Relaxed crystal structures

HgCd3Se8 (R-3), relaxed in r2SCAN+rVV10:
{"group": "R-3", "cell": {"a": 9.403, "c": 11.571}, "sites": [["Hg", "3a", 0, 0, 0], ["Cd", "9e", 0.5, 0, 0], ["Se", "6c", 0, 0, 0.3974], ["Se", "18f", 0.2379, 0.9709, 0.8658]]}

Se5S (C2/c), relaxed in r2SCAN+rVV10:
{"group": "C2/c", "cell": {"a": 9.683, "b": 8.529, "c": 8.175, "beta": 79.92}, "sites": [["S", "4e", 0, -0.0444, 0.25], ["Se", "4e", 0.5, -0.0312, 0.25], ["Se", "8f", 0.1468, 0.8022, 0.357], ["Se", "8f", 0.3454, 0.7987, 0.1428]]}

Se (P2/c), relaxed in r2SCAN+rVV10:
{"group": "P2/c", "cell": {"a": 4.935, "b": 4.183, "c": 8.297, "beta": 79.75}, "sites": [["Se", "2e", 0, -0.0612, 0.25], ["Se", "4g", 0.3063, 0.5948, 0.3566]]}

Se8S (P2/c), relaxed in r2SCAN+rVV10:
{"group": "P2/c", "cell": {"a": 14.618, "b": 4.217, "c": 8.22, "beta": 79.98}, "sites": [["S", "2e", 0, 0.9183, 0.25], ["Se", "4g", 0.0957, 0.6098, 0.3602], ["Se", "4g", 0.2268, 0.591, 0.1466], ["Se", "4g", 0.3313, 0.9353, 0.2502], ["Se", "4g", 0.4347, 0.5933, 0.3572]]}

Se5S (P2/c), relaxed in r2SCAN+rVV10:
{"group": "P2/c", "cell": {"a": 9.687, "b": 4.239, "c": 8.17, "beta": 80.13}, "sites": [["S", "2e", 0, 0.917, 0.25], ["Se", "2f", 0.5, 0.9332, 0.25], ["Se", "4g", 0.1445, 0.6095, 0.3607], ["Se", "4g", 0.3423, 0.5902, 0.1464]]}

Se8S (C2), relaxed in r2SCAN+rVV10:
{"group": "C2", "cell": {"a": 7.363, "b": 13.108, "c": 4.964, "beta": 90.5}, "sites": [["S", "2a", 0, 0.066, 0], ["Se", "4c", 0.1138, 0.9644, 0.3251], ["Se", "2a", 0, 0.4139, 0], ["Se", "4c", 0.1148, 0.2996, 0.3329], ["Se", "2a", 0, 0.7446, 0], ["Se", "4c", 0.1156, 0.6313, 0.3348]]}
